Relaxed structures: RbGaPH

In RbGaPH, one Rb atom in 9 was replaced by Cs or Ba. All runs used one cell of 36 atoms, in which the atoms and the lattice relaxed.

RbGaPH (P3m1), relaxed in r2SCAN+SOC (our DFT code):
{"group": "P3m1", "cell": {"a": 3.959, "c": 6.285}, "sites": [["Ga", "1c", "2/3", "1/3", 0.517], ["H", "1c", "2/3", "1/3", 0.776], ["P", "1b", "1/3", "2/3", 0.3989], ["Rb", "1a", 0, 0, 0.9936]]}

RbGaPH (P3m1), relaxed in optB88-vdW (CP2K):
{"group": "P3m1", "cell": {"a": 4.007, "c": 6.284}, "sites": [["Ga", "1c", "2/3", "1/3", 0.5176], ["H", "1c", "2/3", "1/3", 0.7814], ["P", "1b", "1/3", "2/3", 0.3944], ["Rb", "1a", 0, 0, 0.9921]]}

Cs substituting for Rb in RbGaPH (P3m1), 1 in 9, relaxed in r2SCAN (our DFT code):
{"group": "R3m", "cell": {"a": 11.886, "c": 19.004}, "sites": [["Cs", "3a", 0, 0, 0.675], ["Ga", "9b", 0.1065, 0.5533, 0.4954], ["Ga", "9b", 0.1103, 0.2206, 0.1611], ["Ga", "9b", 0.1107, 0.5553, 0.1598], ["H", "9b", 0.097, 0.5485, 0.4102], ["H", "9b", 0.1085, 0.217, 0.0753], ["H", "9b", 0.1087, 0.5544, 0.074], ["P", "9b", 0.2198, 0.1099, 0.2032], ["P", "9b", 0.2218, 0.4437, 0.1981], ["P", "9b", 0.2219, 0.1109, 0.8652], ["Rb", "3a", 0, 0, 0.3386], ["Rb", "3a", 0, 0, 0.9985], ["Rb", "18c", 0.0007, 0.3334, 0.0008]]}

Cs substituting for Rb in RbGaPH (P3m1), 1 in 9, relaxed in PBEsol (our DFT code):
{"group": "R3m", "cell": {"a": 11.836, "c": 18.72}, "sites": [["Cs", "3a", 0, 0, 0.342], ["Ga", "9b", 0.1067, 0.5533, 0.162], ["Ga", "9b", 0.1105, 0.2209, 0.8278], ["Ga", "9b", 0.1109, 0.5554, 0.8269], ["H", "9b", 0.0975, 0.5487, 0.075], ["H", "9b", 0.109, 0.218, 0.7403], ["H", "9b", 0.1093, 0.5547, 0.7394], ["P", "9b", 0.2197, 0.1099, 0.8708], ["P", "9b", 0.2218, 0.1109, 0.533], ["P", "9b", 0.2219, 0.4437, 0.8665], ["Rb", "3a", 0, 0, 0.0052], ["Rb", "3a", 0, 0, 0.6657], ["Rb", "18c", 0.0008, 0.3335, 0.6676]]}

Cs substituting for Rb in RbGaPH (P3m1), 1 in 9, relaxed in r2SCAN+SOC (our DFT code):
{"group": "R3m", "cell": {"a": 11.886, "c": 19.002}, "sites": [["Cs", "3a", 0, 0, 0.6751], ["Ga", "9b", 0.1065, 0.5533, 0.4954], ["Ga", "9b", 0.1103, 0.2206, 0.1611], ["Ga", "9b", 0.1107, 0.5553, 0.1598], ["H", "9b", 0.0969, 0.5485, 0.4102], ["H", "9b", 0.1085, 0.217, 0.0753], ["H", "9b", 0.1088, 0.5544, 0.074], ["P", "9b", 0.2198, 0.1099, 0.2032], ["P", "9b", 0.2218, 0.4437, 0.1981], ["P", "9b", 0.2219, 0.1109, 0.8652], ["Rb", "3a", 0, 0, 0.3386], ["Rb", "3a", 0, 0, 0.9985], ["Rb", "18c", 0.0007, 0.3334, 0.0008]]}

Cs substituting for Rb in RbGaPH (P3m1), 1 in 9, relaxed in optB88-vdW (CP2K):
{"group": "R3m", "cell": {"a": 12.034, "c": 18.999}, "sites": [["Cs", "3a", 0, 0, 0.6759], ["Ga", "9b", 0.1063, 0.5532, 0.4951], ["Ga", "9b", 0.1104, 0.2207, 0.1609], ["Ga", "9b", 0.1109, 0.5554, 0.1596], ["H", "9b", 0.096, 0.548, 0.4084], ["H", "9b", 0.1088, 0.2176, 0.0734], ["H", "9b", 0.1089, 0.5544, 0.0722], ["P", "9b", 0.2196, 0.1098, 0.2045], ["P", "9b", 0.2218, 0.4436, 0.1998], ["P", "9b", 0.222, 0.111, 0.8666], ["Rb", "3a", 0, 0, 0.3389], ["Rb", "3a", 0, 0, 0.9993], ["Rb", "18c", 0, 0.3344, 0.668]]}

Ba substituting for Rb in RbGaPH (P3m1), 1 in 9, relaxed in r2SCAN (our DFT code):
{"group": "R3m", "cell": {"a": 12.065, "c": 18.12}, "sites": [["Ba", "3a", 0, 0, 0.6716], ["Ga", "9b", 0.1094, 0.5547, 0.8306], ["Ga", "9b", 0.1104, 0.2208, 0.4969], ["Ga", "9b", 0.111, 0.222, 0.8261], ["H", "9b", 0.1055, 0.5528, 0.7414], ["H", "9b", 0.1074, 0.2148, 0.4075], ["H", "9b", 0.1101, 0.2201, 0.7344], ["P", "9b", 0.2201, 0.11, 0.538], ["P", "9b", 0.2212, 0.1106, 0.8625], ["P", "9b", 0.2213, 0.4427, 0.8647], ["Rb", "3a", 0, 0, 0.007], ["Rb", "3a", 0, 0, 0.3328], ["Rb", "18c", 0.0045, 0.334, 0.0044]]}

Ba substituting for Rb in RbGaPH (P3m1), 1 in 9, relaxed in PBEsol (our DFT code):
{"group": "R3m", "cell": {"a": 12.01, "c": 17.83}, "sites": [["Ba", "3a", 0, 0, 0.3401], ["Ga", "9b", 0.1091, 0.5546, 0.4976], ["Ga", "9b", 0.1102, 0.2203, 0.1638], ["Ga", "9b", 0.1109, 0.5555, 0.1593], ["H", "9b", 0.1056, 0.5528, 0.4065], ["H", "9b", 0.1072, 0.2144, 0.0725], ["H", "9b", 0.1105, 0.2211, 0.399], ["P", "9b", 0.2196, 0.1098, 0.2062], ["P", "9b", 0.221, 0.1105, 0.5298], ["P", "9b", 0.2213, 0.4427, 0.5327], ["Rb", "3a", 0, 0, 0.674], ["Rb", "3a", 0, 0, 0.9996], ["Rb", "18c", 0.0043, 0.3341, 0.6713]]}

Ba substituting for Rb in RbGaPH (P3m1), 1 in 9, relaxed in r2SCAN+SOC (our DFT code):
{"group": "R3m", "cell": {"a": 12.065, "c": 18.116}, "sites": [["Ba", "3a", 0, 0, 0.3383], ["Ga", "9b", 0.1093, 0.5547, 0.4973], ["Ga", "9b", 0.1103, 0.2206, 0.1635], ["Ga", "9b", 0.111, 0.222, 0.4927], ["H", "9b", 0.1055, 0.5527, 0.4081], ["H", "9b", 0.1073, 0.2146, 0.0742], ["H", "9b", 0.11, 0.2201, 0.401], ["P", "9b", 0.22, 0.11, 0.2047], ["P", "9b", 0.2212, 0.1106, 0.5292], ["P", "9b", 0.2213, 0.4426, 0.5313], ["Rb", "3a", 0, 0, 0.6737], ["Rb", "3a", 0, 0, 0.9994], ["Rb", "18c", 0.0046, 0.334, 0.671]]}

Ba substituting for Rb in RbGaPH (P3m1), 1 in 9, relaxed in optB88-vdW (CP2K):
{"group": "R3m", "cell": {"a": 12.259, "c": 18.147}, "sites": [["Ba", "3a", 0, 0, 0.3427], ["Ga", "9b", 0.1095, 0.5547, 0.1594], ["Ga", "9b", 0.1098, 0.5549, 0.4974], ["Ga", "9b", 0.1105, 0.221, 0.1624], ["H", "9b", 0.1071, 0.5536, 0.4065], ["H", "9b", 0.1083, 0.2166, 0.0713], ["H", "9b", 0.1111, 0.2221, 0.3989], ["P", "9b", 0.2195, 0.1098, 0.2056], ["P", "9b", 0.2209, 0.1105, 0.5302], ["P", "9b", 0.2217, 0.4434, 0.534], ["Rb", "3a", 0, 0, 0.0018], ["Rb", "3a", 0, 0, 0.6734], ["Rb", "18c", 0.0045, 0.3336, 0.6714]]}
